Relaxed crystal structures

CsTe (Immm), relaxed in r2SCAN:
{"group": "Immm", "cell": {"a": 5.823, "b": 7.804, "c": 10.444}, "sites": [["Cs", "4i", 0, 0, 0.2889], ["Te", "4g", 0, 0.3219, 0]]}

Cs5PtSeI (R3m), no spin, relaxed in r2SCAN:
{"group": "R3m", "cell": {"a": 5.87, "c": 36.668}, "sites": [["Cs", "3a", 0, 0, 0], ["Cs", "3a", 0, 0, 0.7292], ["Cs", "3a", 0, 0, 0.1135], ["Cs", "3a", 0, 0, 0.4951], ["Cs", "3a", 0, 0, 0.2273], ["Pt", "3a", 0, 0, 0.3954], ["Se", "3a", 0, 0, 0.8348], ["I", "3a", 0, 0, 0.615]]}

Cs4PtCN2 (P4/mmm), no spin, relaxed in r2SCAN:
{"group": "P4/mmm", "cell": {"a": 4.401, "c": 12.262}, "sites": [["Pt", "1c", 0.5, 0.5, 0], ["Cs", "2g", 0, 0, 0.1392], ["Cs", "2h", 0.5, 0.5, 0.3432], ["N", "2g", 0, 0, 0.3989], ["C", "1b", 0, 0, 0.5]]}

Cs4PtCN2 (Cm), relaxed in r2SCAN:
{"group": "Cm", "cell": {"a": 11.262, "b": 4.92, "c": 9.211, "beta": 95.62}, "sites": [["Pt", "2a", 0.333, 0, 0], ["Cs", "2a", 0.6484, 0, 0.0751], ["Cs", "2a", -0.0627, 0, 0.3177], ["Cs", "2a", -0.03, 0, 0.8143], ["Cs", "2a", 0.2464, 0, 0.6034], ["C", "2a", 0.5897, 0, 0.4908], ["N", "2a", 0.5119, 0, 0.5766], ["N", "2a", 0.6689, 0, 0.4069]]}

Cs4PtCN2 (C2/m), no spin, relaxed in r2SCAN:
{"group": "C2/m", "cell": {"a": 8.299, "b": 8.155, "c": 8.319, "beta": 101.65}, "sites": [["Cs", "8j", 0.2057, 0.2503, 0.7516], ["Pt", "2a", 0, 0, 0], ["C", "2d", 0, 0.5, 0.5], ["N", "4i", 0.3946, 0, 0.5856]]}

Cs4PtCN2 (C2/m), relaxed in r2SCAN:
{"group": "C2/m", "cell": {"a": 8.296, "b": 8.155, "c": 8.315, "beta": 101.61}, "sites": [["Cs", "8j", 0.2056, 0.2503, 0.7517], ["Pt", "2a", 0, 0, 0], ["C", "2d", 0, 0.5, 0.5], ["N", "4i", 0.3948, 0, 0.5859]]}

Cs4PtCN2 (C2/m), relaxed in r2SCAN:
{"group": "C2/m", "cell": {"a": 10.675, "b": 5.226, "c": 10.236, "beta": 102.67}, "sites": [["Pt", "2a", 0, 0, 0], ["C", "2d", 0.5, 0, 0.5], ["N", "4i", 0.394, 0, 0.4217], ["Cs", "4i", 0.1057, 0, 0.3675], ["Cs", "4i", 0.3537, 0, 0.1167]]}

Cs4PtCN2 (C2/m), relaxed in r2SCAN:
{"group": "C2/m", "cell": {"a": 9.731, "b": 6.792, "c": 9.679, "beta": 116.46}, "sites": [["Pt", "2a", 0, 0, 0], ["C", "2d", 0.5, 0, 0.5], ["N", "4h", 0.5, 0.1815, 0.5], ["Cs", "4i", 0.1403, 0, 0.3867], ["Cs", "4i", 0.3865, 0, 0.1369]]}
